Relaxed surfaces of Ca5Ga6O14 (Cmc21)

Miller indices refer to the conventional cell with roughly a = 11.6 Å, b = 11.4 Å, c = 10.6 Å. A slab's termination, or an adsorbate's site, needn't be the most stable one. Unless it was free, the lattice is the bulk crystal's, which may come from another functional.

A (110) slab (20 Ca, 24 Ga and 56 O atoms), relaxed in r2SCAN with the first 44 atoms held:
100
Lattice="8.047 0 0 0 10.4729 0 0 0 31.2422" pbc="T T F"
Ca 0.056 0.002 11.814
O 3.792 6.942 12.116
O 0.735 7.043 12.507
Ga 5.124 8.053 12.781
Ca 3.508 0.476 12.993
O 1.426 1.378 13.212
Ga 1.419 3.195 13.205
O 5.746 1.615 13.261
Ca 4.3 5.212 13.539
O 7.845 3.976 13.608
O 6.187 6.852 13.711
Ga 7.858 7.722 13.923
O 4.306 9.077 14.076
O 7.75 9.529 14.094
Ga 6.655 2.817 14.342
O 2.633 3.848 14.442
O 5.344 3.841 15.135
Ca 5.881 10.448 15.15
Ca 1.167 0.476 15.289
O 3.698 1.136 15.528
Ga 3.787 2.934 15.619
O 0.284 6.942 15.555
Ga 3.791 8.17 15.623
O 7.294 1.705 15.687
O 3.88 6.372 15.714
Ca 6.411 5.713 15.953
Ca 1.698 5.212 16.092
O 2.234 9.077 16.108
O 4.946 9.084 16.8
Ga 0.924 8.053 16.9
O 7.875 4.292 17.148
O 3.273 3.841 17.166
Ga 7.767 2.485 17.319
O 1.391 1.615 17.532
O 7.78 9.213 17.634
Ca 3.278 10.448 17.703
O 6.152 6.615 18.03
O 1.832 6.852 17.982
Ga 6.159 8.431 18.038
Ca 4.07 5.713 18.249
Ga 2.454 2.817 18.461
O 6.844 1.806 18.735
O 3.787 1.705 19.127
Ca 7.523 5.239 19.428
O 0.358 6.813 7.527
O 4.235 6.314 7.757
O 2.367 9.098 7.871
Ca 1.947 5.258 8.036
Ca 6.552 5.776 7.952
Ga 3.738 7.954 8.183
Ga 0.956 8.129 8.591
O 7.947 4.115 8.66
O 4.891 9.061 9.032
O 3.379 3.997 9.126
Ga 0.014 2.579 9.503
O 1.542 1.646 9.6
Ca 3.096 10.454 9.633
O 2.242 7.092 9.745
O 7.976 9.154 9.676
O 6.361 6.606 10.048
Ga 6.318 8.458 10.029
Ca 4.279 5.68 10.229
Ga 2.696 2.921 10.36
O 6.958 1.802 10.66
O 3.917 1.703 11.066
O 1.668 3.937 11.529
Ga 2.167 7.736 11.542
Ga 5.525 2.455 11.584
Ca 7.546 5.321 11.637
O 2.315 9.546 11.57
O 5.393 4.264 11.744
O 5.998 9.193 11.696
O 1.581 3.957 19.547
O 2.186 9.501 19.498
Ca 0.032 0.084 19.605
Ga 5.412 2.499 19.7
O 5.264 4.31 19.672
Ga 2.053 7.691 19.658
O 5.91 9.174 19.713
O 3.662 6.94 20.176
O 0.621 7.039 20.583
Ga 4.883 8.158 20.883
Ca 3.299 0.443 21.013
O 1.217 1.369 21.195
Ga 1.26 3.221 21.213
O 5.336 1.856 21.497
O 7.65 3.918 21.566
Ca 4.482 5.218 21.609
O 6.036 6.883 21.642
Ga 7.564 7.815 21.739
O 4.2 9.233 22.116
O 2.688 3.824 22.21
O 7.678 9.351 22.582
Ga 6.622 2.893 22.651
Ga 3.84 2.718 23.06
Ca 5.631 0.021 23.207
Ca 1.026 0.54 23.29
O 5.211 3.861 23.371
O 3.343 1.078 23.485
O 7.22 1.576 23.715

A (111) slab (20 Ca, 24 Ga and 56 O atoms), relaxed in r2SCAN with the first 40 atoms held:
100
Lattice="8.047 0 0 0.1562 13.2065 0 0 0 28.2853" pbc="T T F"
O 5.393 6.751 11.939
O 6.308 9.632 12.001
Ga 1.08 11.461 11.982
O 2.391 12.756 11.977
Ca 5.881 1.22 12.053
O 1.989 9.85 12.107
Ca 7.679 7.69 12.271
Ca 1.167 1.533 12.468
Ga 1.419 4.959 12.471
O 5.102 12.34 12.53
O 3.698 1.91 13.059
Ga 6.655 3.966 13.143
Ga 6.315 11.069 13.114
O 7.845 5.332 13.267
O 7.936 11.934 13.27
O 7.294 2.265 13.532
O 2.633 4.723 13.85
O 3.792 8.593 13.89
Ca 4.3 6.354 13.965
Ga 2.169 9.52 13.965
Ca 3.434 12.872 14.077
Ga 3.787 3.281 14.227
O 0.735 8.435 14.262
O 5.344 4.295 14.395
O 1.391 1.07 14.94
O 5.88 10.705 14.869
O 2.342 11.016 14.983
O 6.187 7.55 15.1
Ga 5.124 9.07 15.095
Ga 7.767 1.89 15.302
Ga 7.858 8.111 15.799
Ca 8.103 11.579 15.804
O 6.844 0.488 16.011
O 3.273 3.057 16.006
Ca 1.698 4.799 15.99
Ca 6.411 5.281 16.185
O 3.787 0.17 16.26
O 7.875 3.427 16.267
Ga 2.454 1.457 16.41
O 3.88 5.949 16.397
O 4.099 1.154 7.328
Ca 4.169 3.53 7.83
Ga 2.703 0.957 8.48
O 1.518 5.927 8.51
O 1.686 12.847 8.518
Ga 5.472 0.896 8.551
O 6.026 2.625 8.656
O 6.596 12.583 8.699
O 2.3 2.688 8.858
Ga 0.109 6.744 9.24
Ga 0.168 12.953 9.518
Ca 8.084 3.258 9.57
O 7.015 5.42 9.648
O 7.919 8.456 9.631
Ca 2.003 9.763 9.596
O 4.022 4.997 9.745
O 3.39 8.049 9.659
Ga 2.76 6.382 9.804
Ca 6.411 10.304 9.763
O 4.159 0.731 10.101
O 4.108 10.756 10.152
O 0.33 11.277 10.327
O 7.788 1.114 10.71
Ga 5.552 5.397 10.733
Ca 3.505 2.989 10.83
Ga 3.944 12.317 11.009
O 1.69 6.45 11.408
O 1.407 3.467 11.465
O 5.731 3.685 11.574
Ca 4.213 8.78 11.601
O 0.224 6.487 16.709
O 4.338 9.109 16.748
O 7.759 9.481 16.996
Ca 3.463 11.216 16.955
Ga 5.402 0.538 17.182
Ga 3.846 7.46 17.466
O 1.441 11.902 17.756
Ca 3.94 3.989 17.948
O 1.693 1.727 18.016
O 5.188 1.985 18.309
O 2.274 7.776 18.317
O 5.544 12.192 18.283
Ca 7.852 2.974 18.449
O 1.747 4.657 18.357
Ga 1.136 6.378 18.426
O 6.125 4.663 18.493
Ca 5.923 9.616 18.491
O 5.164 7.466 18.806
Ca 1.252 9.789 18.839
Ga 1.337 0.123 18.883
Ga 6.427 6.291 19.154
O 3.608 10.341 19.229
O 7.74 0.589 19.61
O 7.989 6.831 19.752
O 7.472 10.585 19.829
Ga 6.906 12.263 19.776
Ga 4.124 11.865 19.912
O 2.805 0.079 20.031
Ca 4.581 1.382 20.305
O 5.466 12.619 20.933

A (221) slab (30 Ca, 36 Ga and 84 O atoms), relaxed in r2SCAN with the first 55 atoms held:
150
Lattice="8.047 0 0 0.1562 22.4378 0 0 0 26.3423" pbc="T T F"
O 4.306 4.7 11.143
O 7.75 5.115 11.322
O 1.426 7.6 11.331
Ca 3.434 17.341 11.265
O 5.746 7.803 11.461
Ca 1.698 0.369 11.639
Ca 6.411 0.886 11.689
O 3.88 1.588 11.702
O 1.547 18.933 11.693
O 0.284 2.176 11.758
Ga 7.923 19.822 11.807
Ga 1.419 9.298 11.976
Ga 2.169 14.095 12.111
O 3.429 21.142 12.15
Ga 3.791 3.299 12.262
O 3.792 13.186 12.302
O 8.031 21.57 12.295
Ca 5.881 5.595 12.638
O 7.845 9.883 12.632
O 5.88 15.489 12.64
O 0.735 13.14 12.704
O 2.342 15.82 12.661
Ca 1.167 6.013 12.946
Ga 6.655 8.537 12.902
O 7 18.68 12.885
O 2.234 3.972 13.04
Ca 4.3 11.061 13.011
Ga 2.611 19.722 12.992
O 3.943 18.445 13.214
Ga 5.124 13.985 13.322
Ca 8.103 16.593 13.288
Ga 0.924 2.732 13.413
O 3.698 6.543 13.406
O 2.633 9.464 13.365
O 4.946 3.73 13.689
Ca 4.07 0.063 13.832
O 7.294 7.017 13.759
O 6.187 12.53 13.759
O 6.152 0.983 13.952
O 1.832 1.222 13.991
O 5.344 9.209 14.009
Ga 5.566 18.993 13.965
Ga 3.787 8.189 14.136
Ga 7.858 13.266 14.27
O 7.78 3.551 14.513
O 1.854 20.382 14.505
Ga 6.159 2.677 14.61
Ca 3.508 16.612 14.558
O 5.393 20.642 14.711
Ca 7.679 21.636 14.763
O 4.306 14.477 14.898
Ca 3.278 4.68 15.02
O 7.75 14.892 15.077
O 1.426 17.376 15.086
O 5.746 17.58 15.217
O 1.587 20.237 7.662
Ca 1.928 12.912 7.794
O 5.884 20.303 7.782
Ca 4.158 7.041 7.901
O 7.905 11.674 7.935
O 1.435 8.934 8.036
Ca 6.512 13.476 7.991
O 4.162 14.013 7.973
O 0.357 14.56 7.961
Ga 8.027 9.952 8.257
O 3.337 11.338 8.397
O 3.895 3.464 8.508
Ga 1.49 21.753 8.464
Ga 2.361 4.313 8.871
O 5.759 5.921 8.855
O 2.445 6.087 8.93
O 6.805 8.824 8.939
Ca 5.705 18.509 8.89
O 0.863 3.446 9.038
Ga 3.655 15.362 9.003
Ga 6.816 21.137 9.028
O 7.896 0.071 9.11
Ga 2.617 9.871 9.117
O 2.321 16.62 9.082
Ca 1.559 18.805 9.266
Ca 4.348 1.376 9.395
Ga 0.939 15.386 9.446
Ga 5.232 4.331 9.527
O 3.925 8.587 9.469
O 2.867 22.245 9.564
Ca 7.987 6.791 9.682
O 5.016 16.261 9.853
O 3.845 19.177 9.923
O 6.184 2.835 10.019
O 7.469 19.595 9.989
Ca 4.199 12.54 10.073
O 2.295 14.137 10.129
Ga 5.52 9.175 10.202
O 6.293 13.543 10.234
O 5.537 21.928 10.203
Ga 4.01 20.909 10.394
Ga 7.868 3.46 10.526
O 1.656 10.517 10.601
O 7.898 16.122 10.671
Ga 6.283 15.283 10.858
Ca 3.517 6.861 10.989
O 5.396 10.789 10.992
Ca 7.495 11.833 11.372
O 1.285 6.132 15.307
Ca 1.632 10.15 15.351
Ca 6.329 10.727 15.431
O 3.936 11.365 15.51
Ga 7.719 7.16 15.61
O 0.23 11.949 15.551
O 7.765 8.973 15.804
Ga 1.45 19.1 15.769
Ga 1.999 1.435 15.87
O 3.208 8.337 15.936
O 3.661 0.652 16.12
Ga 3.844 13.129 16.104
O 2.096 3.241 16.229
O 6.371 6.027 16.241
O 7.809 19.676 16.198
O 0.479 0.579 16.376
O 5.967 2.756 16.443
Ca 5.896 15.528 16.434
Ca 7.864 4.241 16.638
Ga 2.186 6.96 16.743
Ca 1.227 15.74 16.741
O 2.249 13.6 16.806
Ga 6.807 18.273 16.756
O 3.591 16.402 16.946
Ca 4.736 20.98 16.893
O 2.805 19.424 16.999
O 3.545 5.771 17.215
Ga 5.103 6.713 17.317
Ga 1.114 12.284 17.284
Ga 4.715 1.631 17.367
O 5.138 13.555 17.385
O 7.451 16.746 17.444
Ga 3.922 18.072 17.362
Ga 7.444 1.372 17.603
Ca 3.959 9.93 17.581
O 1.687 10.566 17.633
O 5.984 0.299 17.717
O 0.713 7.146 17.731
O 6.093 10.795 17.743
O 5.413 18.973 17.781
Ga 6.4 12.524 18.038
Ca 7.665 9.088 18.086
O 5.391 8.202 18.177
O 0.165 2.803 18.348
Ca 2.3 3.583 18.474
O 8.007 13.083 18.456
O 3.874 2.33 18.729

A (011) slab (30 Ca, 36 Ga and 84 O atoms), relaxed in r2SCAN with the first 55 atoms held:
150
Lattice="11.4901 0 0 0 15.3842 0 0 0 26.4565" pbc="T T F"
Ga 5.745 3.529 11.275
O 4.305 4.681 11.271
O 7.185 4.681 11.271
O 5.745 12.103 11.346
Ca 0 14.039 11.446
O 0 1.037 11.696
O 1.848 12.383 11.693
O 9.642 12.383 11.693
Ga 1.651 1.766 11.945
Ga 9.839 1.766 11.945
Ga 5.745 10.39 12.047
Ca 3.922 13.416 11.989
Ca 7.568 13.416 11.989
O 5.745 15.127 11.982
O 2.695 0.205 12.207
O 8.795 0.205 12.207
O 0 7.244 12.159
O 3.05 7.435 12.636
O 8.44 7.435 12.636
Ga 2.942 9.285 12.558
Ga 8.548 9.285 12.558
O 5.745 2.704 12.933
Ca 1.639 5.372 12.999
Ca 9.851 5.372 12.999
O 1.848 3.03 13.237
O 9.642 3.03 13.237
O 4.305 10.301 13.196
O 7.185 10.301 13.196
Ga 5.745 0.874 13.385
O 5.745 6.864 13.428
Ga 0 8.562 13.39
O 1.451 9.724 13.547
O 10.039 9.724 13.547
O 0 13.542 13.787
Ca 1.639 11.974 14.012
Ca 9.851 11.974 14.012
Ga 2.803 15.376 14.046
Ga 8.687 15.376 14.046
Ga 4.094 7.059 14.174
Ga 7.396 7.059 14.174
O 3.289 13.588 14.19
O 8.201 13.588 14.19
Ca 3.922 3.249 14.288
Ca 7.568 3.249 14.288
O 0 5.033 14.546
O 4.294 0.946 14.557
O 7.196 0.946 14.557
O 3.289 5.432 14.621
O 8.201 5.432 14.621
Ca 0 2.663 14.87
O 1.44 0.554 15.106
O 10.05 0.554 15.106
Ga 0 14.786 15.111
O 0 7.976 15.182
Ca 5.745 9.911 15.282
O 0 1.048 7.355
O 5.745 5.289 7.545
Ca 5.745 2.484 7.732
O 3.831 1.398 7.901
O 7.659 1.398 7.901
Ca 1.865 2.43 7.91
Ca 9.625 2.43 7.91
Ga 4.189 5.805 8.301
Ga 7.301 5.805 8.301
O 0 3.686 8.416
O 3.155 4.374 8.438
O 8.335 4.374 8.438
Ga 0 15.095 8.414
O 5.745 11.108 8.511
O 2.432 11.446 8.854
O 9.058 11.446 8.854
Ga 2.667 13.18 9.031
Ga 8.823 13.18 9.031
O 0 6.886 9.081
O 3.917 7.326 9.137
O 7.573 7.326 9.137
Ca 4.126 9.63 9.104
Ca 7.364 9.63 9.104
O 1.384 14.379 9.321
O 10.106 14.379 9.321
Ga 0 5.106 9.472
Ga 5.745 12.577 9.513
O 4.268 13.745 9.591
O 7.222 13.745 9.591
Ca 4.026 0.764 9.954
Ca 7.464 0.764 9.954
O 5.745 2.262 9.999
O 2.384 2.327 10.332
O 9.106 2.327 10.332
Ga 2.874 4.092 10.271
Ga 8.616 4.092 10.271
O 0 10.212 10.298
Ca 1.683 7.426 10.385
Ca 9.807 7.426 10.385
Ga 1.578 11.007 10.501
Ga 9.912 11.007 10.501
O 1.47 5.143 10.742
O 10.021 5.143 10.742
O 5.745 9.143 10.717
O 2.657 9.537 10.777
O 8.833 9.537 10.777
Ca 5.745 6.869 11.157
O 3.956 8.273 15.517
O 7.534 8.273 15.517
O 5.745 12.23 15.738
O 0 11.064 15.801
Ga 4.042 12.931 15.769
Ga 7.448 12.931 15.769
Ga 0 6.275 15.932
Ca 1.783 9.303 15.869
Ca 9.707 9.303 15.869
O 5.745 3.176 16.014
O 2.99 11.44 16.051
O 8.501 11.44 16.051
O 2.702 3.311 16.426
O 8.788 3.311 16.426
Ga 2.807 5.177 16.403
Ga 8.683 5.177 16.403
O 0 14.028 16.811
Ca 4.174 1.192 16.938
Ca 7.316 1.192 16.938
O 1.556 6.329 16.935
O 9.934 6.329 16.935
Ga 5.745 4.624 17.019
O 3.857 14.258 16.994
O 7.633 14.258 16.994
O 0 3.102 17.225
Ga 0 12.123 17.273
O 4.286 5.545 17.479
O 7.204 5.545 17.479
Ga 1.618 2.496 17.612
Ga 9.872 2.496 17.612
Ca 3.856 7.817 17.742
Ca 7.634 7.817 17.742
O 5.745 9.115 17.933
O 2.466 9.412 18.005
O 9.024 9.412 18.005
Ga 2.808 11.162 17.967
Ga 8.682 11.162 17.967
Ca 1.929 14.4 18.029
Ca 9.562 14.4 18.029
O 5.745 0.682 18.232
Ca 5.745 13.912 18.308
O 2.291 1.157 18.446
O 9.199 1.157 18.446
O 1.441 12.274 18.409
O 10.049 12.274 18.409
Ga 5.745 10.761 18.571
O 4.337 11.831 18.777
O 7.153 11.831 18.777
